Relaxed structures: Fd-3m C(111) on R-3m SmSI(0001)

13 cells of C(111) on 4 of SmSI(0001), with [4-1-3] along [1-210]; the film is strained by +0.4% and +0.4% in the plane and +0.1% along its normal. The learned potential PET-MAD placed the film on the substrate, for up to three pairs of terminations. DFT then relaxed up to 6 Å on each side of the interface, with the rest of the substrate held and the rest of the film rigid, and the same atoms of each slab alone.

The interface (C182H13I16S16Sm16), relaxed in r2SCAN+rVV10:
243
Lattice="9.1134 0 0 -4.5567 7.8925 0 0 0 50.4" pbc="T T F"
I 0 0.001 7.422
I 4.557 0.001 7.422
I -2.279 3.947 7.422
I 2.278 3.947 7.422
Sm -0.001 2.631 9.366
Sm 4.556 2.631 9.366
Sm -2.28 6.577 9.366
Sm 2.277 6.577 9.366
S 2.279 1.316 10.083
S 6.836 1.316 10.083
S 0.001 5.262 10.083
S 4.558 5.262 10.083
S 0 2.631 12.093
S 4.557 2.631 12.093
S -2.278 6.577 12.093
S 2.278 6.577 12.093
Sm 2.278 1.315 12.854
Sm 6.835 1.315 12.854
Sm 0 5.262 12.854
Sm 4.557 5.262 12.854
I 0 0 14.857
I 4.557 0 14.857
I -2.278 3.946 14.857
I 2.278 3.946 14.857
I 0 2.631 18.173
I 4.557 2.631 18.173
I -2.278 6.577 18.173
I 2.278 6.577 18.173
Sm 2.278 1.315 20.175
Sm 6.835 1.315 20.175
Sm 0 5.262 20.175
Sm 4.557 5.262 20.175
S 0 0 20.937
S 4.557 0 20.937
S -2.278 3.946 20.937
S 2.278 3.946 20.937
S 2.282 1.316 22.992
S 6.832 1.303 22.997
S -0.003 5.269 23.008
S 4.559 5.263 23.002
Sm 6.835 3.929 23.748
Sm 0.01 0.002 23.757
Sm 4.548 0.004 23.762
Sm 2.28 3.956 23.75
I 0.053 2.625 25.673
I 4.515 2.628 25.707
I -2.302 6.503 25.724
I 2.283 6.663 25.737
C 2.82 0.439 28.322
C 5.272 1.041 28.335
C 7.721 1.656 28.328
C 5.966 3.475 28.335
C -0.689 4.077 28.348
C 1.767 4.688 28.326
C 4.217 5.291 28.316
C 0.007 6.507 28.327
C -4.197 7.723 28.318
C 1.057 2.258 28.358
C 3.518 2.861 28.359
C -2.441 5.908 28.365
C 2.463 7.112 28.361
C 8.075 0.24 28.647
C 1.414 0.838 28.639
C 2.112 3.272 28.646
C -2.093 4.481 28.644
C 0.362 5.091 28.64
C 3.869 1.443 28.663
C 6.321 2.056 28.651
C -0.345 2.663 28.677
C 4.567 3.881 28.666
C 2.819 5.691 28.671
C 5.259 6.308 28.655
C -1.387 6.919 28.675
C 1.054 7.518 28.66
C 8.065 0.228 30.307
C 1.408 0.834 30.308
C 3.864 1.446 30.31
C 6.31 2.051 30.309
C -0.344 2.658 30.311
C 2.11 3.266 30.316
C 4.567 3.868 30.31
C -2.095 4.485 30.315
C 0.359 5.087 30.308
C 2.81 5.699 30.31
C 5.266 6.303 30.307
C -1.398 6.909 30.309
C 1.062 7.513 30.31
C 4.214 0.027 30.799
C 6.666 0.636 30.802
C 0.005 1.239 30.798
C 2.459 1.848 30.8
C 4.912 2.454 30.805
C -1.75 3.063 30.797
C 0.708 3.671 30.8
C 3.164 4.279 30.798
C 5.614 4.887 30.8
C -1.042 5.494 30.802
C 1.406 6.099 30.803
C 3.863 6.707 30.801
C -2.798 7.313 30.802
C 4.211 0.027 32.353
C 6.665 0.634 32.353
C 0.005 1.241 32.353
C 2.459 1.848 32.353
C 4.912 2.455 32.353
C -1.748 3.062 32.353
C 0.706 3.67 32.353
C 3.16 4.277 32.353
C 5.613 4.884 32.353
C -1.047 5.491 32.353
C 1.407 6.098 32.353
C 3.861 6.705 32.353
C -2.799 7.312 32.353
C 2.809 0.432 32.867
C 5.263 1.039 32.867
C 7.716 1.646 32.867
C 1.056 2.253 32.867
C 3.51 2.86 32.867
C 5.964 3.467 32.867
C -0.696 4.074 32.867
C 1.757 4.681 32.867
C 4.211 5.289 32.867
C -2.449 5.896 32.867
C 0.005 6.503 32.867
C 2.459 7.11 32.867
C -4.201 7.717 32.867
C 2.809 0.432 34.41
C 5.263 1.039 34.41
C 7.716 1.646 34.41
C 1.056 2.253 34.41
C 3.51 2.86 34.41
C 5.964 3.467 34.41
C -0.696 4.074 34.41
C 1.757 4.681 34.41
C 4.211 5.289 34.41
C -2.449 5.896 34.41
C 0.005 6.503 34.41
C 2.459 7.11 34.41
C -4.201 7.717 34.41
C 8.067 0.229 34.924
C 1.407 0.836 34.924
C 3.861 1.443 34.924
C 6.314 2.051 34.924
C -0.346 2.658 34.924
C 2.108 3.265 34.924
C 4.562 3.872 34.924
C -2.098 4.479 34.924
C 0.356 5.086 34.924
C 2.809 5.693 34.924
C 5.263 6.3 34.924
C -1.397 6.907 34.924
C 1.056 7.515 34.924
C 8.067 0.229 36.466
C 1.407 0.836 36.466
C 3.861 1.443 36.466
C 6.314 2.051 36.466
C -0.346 2.658 36.466
C 2.108 3.265 36.466
C 4.562 3.872 36.466
C -2.098 4.479 36.466
C 0.356 5.086 36.466
C 2.809 5.693 36.466
C 5.263 6.3 36.466
C -1.397 6.907 36.466
C 1.056 7.515 36.466
C 4.211 0.027 36.98
C 6.665 0.634 36.98
C 0.005 1.241 36.98
C 2.459 1.848 36.98
C 4.912 2.455 36.98
C -1.748 3.062 36.98
C 0.706 3.67 36.98
C 3.16 4.277 36.98
C 5.613 4.884 36.98
C -1.047 5.491 36.98
C 1.407 6.098 36.98
C 3.861 6.705 36.98
C -2.799 7.312 36.98
C 4.211 0.027 38.517
C 6.665 0.634 38.517
C 0.005 1.241 38.517
C 2.459 1.848 38.517
C 4.912 2.455 38.517
C -1.747 3.062 38.517
C 0.706 3.669 38.517
C 3.16 4.277 38.517
C 5.613 4.884 38.517
C -1.046 5.491 38.517
C 1.407 6.098 38.517
C 3.861 6.705 38.517
C -2.799 7.312 38.517
C 2.809 0.431 39.029
C 5.263 1.038 39.029
C 7.716 1.646 39.029
C 1.056 2.253 39.029
C 3.51 2.86 39.029
C 5.964 3.467 39.029
C -0.696 4.074 39.029
C 1.757 4.681 39.029
C 4.211 5.288 39.029
C -2.449 5.895 39.029
C 0.005 6.502 39.029
C 2.458 7.11 39.029
C -4.201 7.717 39.029
C 2.809 0.431 40.57
C 5.263 1.039 40.57
C 7.716 1.646 40.57
C 1.056 2.253 40.57
C 3.51 2.86 40.57
C 5.963 3.467 40.57
C -0.696 4.074 40.57
C 1.757 4.681 40.57
C 4.211 5.288 40.57
C -2.449 5.895 40.57
C 0.005 6.503 40.57
C 2.458 7.11 40.57
C -4.202 7.717 40.57
C 8.066 0.229 41.053
C 1.407 0.836 41.053
C 3.86 1.443 41.053
C 6.314 2.051 41.053
C -0.346 2.658 41.053
C 2.108 3.265 41.053
C 4.561 3.872 41.053
C -2.099 4.479 41.053
C 0.355 5.086 41.053
C 2.809 5.693 41.053
C 5.262 6.3 41.053
C -1.398 6.907 41.053
C 1.056 7.515 41.053
H 8.067 0.23 42.153
H 1.407 0.837 42.153
H 3.861 1.444 42.153
H 6.315 2.052 42.153
H -0.345 2.659 42.153
H 2.108 3.266 42.153
H 4.562 3.873 42.153
H -2.098 4.48 42.153
H 0.356 5.087 42.153
H 2.809 5.694 42.153
H 5.263 6.301 42.153
H -1.397 6.908 42.153
H 1.057 7.516 42.153

The strained slab of Fd-3m C(111) alone (C182H13), relaxed in r2SCAN+rVV10:
195
Lattice="9.1134 0 0 -4.5567 7.8925 0 0 0 28" pbc="T T F"
C 2.795 0.419 7.183
C 5.248 1.025 7.182
C 7.702 1.632 7.182
C 1.04 2.24 7.182
C 3.496 2.848 7.182
C 5.948 3.454 7.181
C -0.71 4.062 7.181
C 1.743 4.667 7.182
C 4.196 5.277 7.182
C -2.462 5.882 7.182
C -0.009 6.49 7.182
C 2.444 7.097 7.182
C -4.215 7.703 7.183
C 8.053 0.215 7.449
C 1.392 0.823 7.449
C 3.846 1.431 7.45
C 6.299 2.038 7.448
C -0.362 2.645 7.448
C 2.093 3.251 7.449
C 4.547 3.86 7.448
C -2.112 4.465 7.447
C 0.342 5.073 7.449
C 2.794 5.68 7.449
C 5.249 6.286 7.449
C 1.042 7.501 7.45
C -1.412 6.895 7.45
C 8.05 0.211 9.135
C 1.39 0.819 9.135
C 3.845 1.429 9.136
C 6.298 2.035 9.133
C -0.36 2.642 9.134
C 2.096 3.249 9.133
C 4.551 3.857 9.134
C -2.11 4.46 9.133
C 0.342 5.068 9.135
C 2.795 5.675 9.133
C 5.249 6.284 9.134
C -1.41 6.89 9.135
C 1.042 7.498 9.136
C 4.196 0.012 9.619
C 6.648 0.619 9.619
C -0.013 1.225 9.619
C 2.441 1.832 9.619
C 4.896 2.44 9.619
C 7.351 3.044 9.62
C 0.693 3.652 9.619
C 3.147 4.26 9.619
C 5.602 4.868 9.619
C -1.061 5.473 9.619
C 1.393 6.081 9.618
C 3.846 6.688 9.618
C -2.812 7.296 9.619
C 4.197 0.012 11.175
C 6.651 0.62 11.175
C -0.009 1.227 11.175
C 2.445 1.834 11.175
C 4.899 2.441 11.175
C 7.352 3.048 11.175
C 0.692 3.655 11.175
C 3.146 4.262 11.175
C 5.6 4.869 11.175
C -1.06 5.476 11.175
C 1.393 6.084 11.175
C 3.847 6.691 11.175
C -2.813 7.298 11.175
C 2.795 0.417 11.689
C 5.249 1.024 11.689
C 7.703 1.631 11.689
C 1.043 2.239 11.689
C 3.496 2.846 11.689
C 5.95 3.453 11.689
C -0.71 4.06 11.689
C 1.744 4.667 11.689
C 4.197 5.274 11.689
C -2.462 5.881 11.689
C -0.009 6.488 11.689
C 2.445 7.096 11.689
C -4.215 7.703 11.689
C 2.795 0.417 13.232
C 5.249 1.024 13.232
C 7.703 1.631 13.232
C 1.043 2.239 13.232
C 3.496 2.846 13.232
C 5.95 3.453 13.232
C -0.71 4.06 13.232
C 1.744 4.667 13.232
C 4.197 5.274 13.232
C -2.462 5.881 13.232
C -0.009 6.488 13.232
C 2.445 7.096 13.232
C -4.215 7.703 13.232
C 8.053 0.215 13.746
C 1.393 0.822 13.746
C 3.847 1.429 13.746
C 6.301 2.036 13.746
C -0.359 2.643 13.746
C 2.094 3.25 13.746
C 4.548 3.858 13.746
C -2.112 4.465 13.746
C 0.342 5.072 13.746
C 2.795 5.679 13.746
C 5.249 6.286 13.746
C -1.411 6.893 13.746
C 1.043 7.5 13.746
C 8.053 0.215 15.288
C 1.393 0.822 15.288
C 3.847 1.429 15.288
C 6.301 2.036 15.288
C -0.359 2.643 15.288
C 2.094 3.25 15.288
C 4.548 3.858 15.288
C -2.112 4.465 15.288
C 0.342 5.072 15.288
C 2.795 5.679 15.288
C 5.249 6.286 15.288
C -1.411 6.893 15.288
C 1.043 7.5 15.288
C 4.197 0.012 15.802
C 6.651 0.62 15.802
C -0.009 1.227 15.802
C 2.445 1.834 15.802
C 4.899 2.441 15.802
C 7.352 3.048 15.802
C 0.692 3.655 15.802
C 3.146 4.262 15.802
C 5.6 4.869 15.802
C -1.06 5.476 15.802
C 1.393 6.084 15.802
C 3.847 6.691 15.802
C -2.813 7.298 15.802
C 4.198 0.012 17.339
C 6.651 0.619 17.339
C -0.009 1.227 17.339
C 2.445 1.834 17.339
C 4.899 2.441 17.339
C 7.352 3.048 17.339
C 0.692 3.655 17.339
C 3.146 4.262 17.339
C 5.6 4.869 17.339
C -1.06 5.476 17.339
C 1.393 6.083 17.339
C 3.847 6.691 17.339
C -2.813 7.298 17.339
C 2.795 0.417 17.851
C 5.249 1.024 17.851
C 7.703 1.631 17.851
C 1.043 2.238 17.851
C 3.496 2.845 17.851
C 5.95 3.453 17.851
C -0.71 4.06 17.851
C 1.744 4.667 17.851
C 4.197 5.274 17.851
C -2.463 5.881 17.851
C -0.009 6.488 17.851
C 2.445 7.095 17.851
C -4.215 7.702 17.851
C 2.795 0.417 19.392
C 5.249 1.024 19.392
C 7.702 1.631 19.392
C 1.043 2.238 19.392
C 3.496 2.846 19.392
C 5.95 3.453 19.392
C -0.71 4.06 19.392
C 1.744 4.667 19.392
C 4.197 5.274 19.392
C -2.463 5.881 19.392
C -0.009 6.488 19.392
C 2.445 7.095 19.392
C -4.215 7.702 19.392
C 8.053 0.215 19.875
C 1.393 0.822 19.875
C 3.846 1.429 19.875
C 6.3 2.036 19.875
C -0.36 2.643 19.875
C 2.094 3.25 19.875
C 4.548 3.858 19.875
C -2.112 4.465 19.875
C 0.341 5.072 19.875
C 2.795 5.679 19.875
C 5.248 6.286 19.875
C -1.411 6.893 19.875
C 1.042 7.5 19.875
H 8.053 0.216 20.975
H 1.393 0.823 20.975
H 3.847 1.43 20.975
H 6.301 2.037 20.975
H -0.359 2.644 20.975
H 2.095 3.251 20.975
H 4.548 3.859 20.975
H -2.112 4.466 20.975
H 0.342 5.073 20.975
H 2.796 5.68 20.975
H 5.249 6.287 20.975
H -1.411 6.894 20.975
H 1.043 7.501 20.975
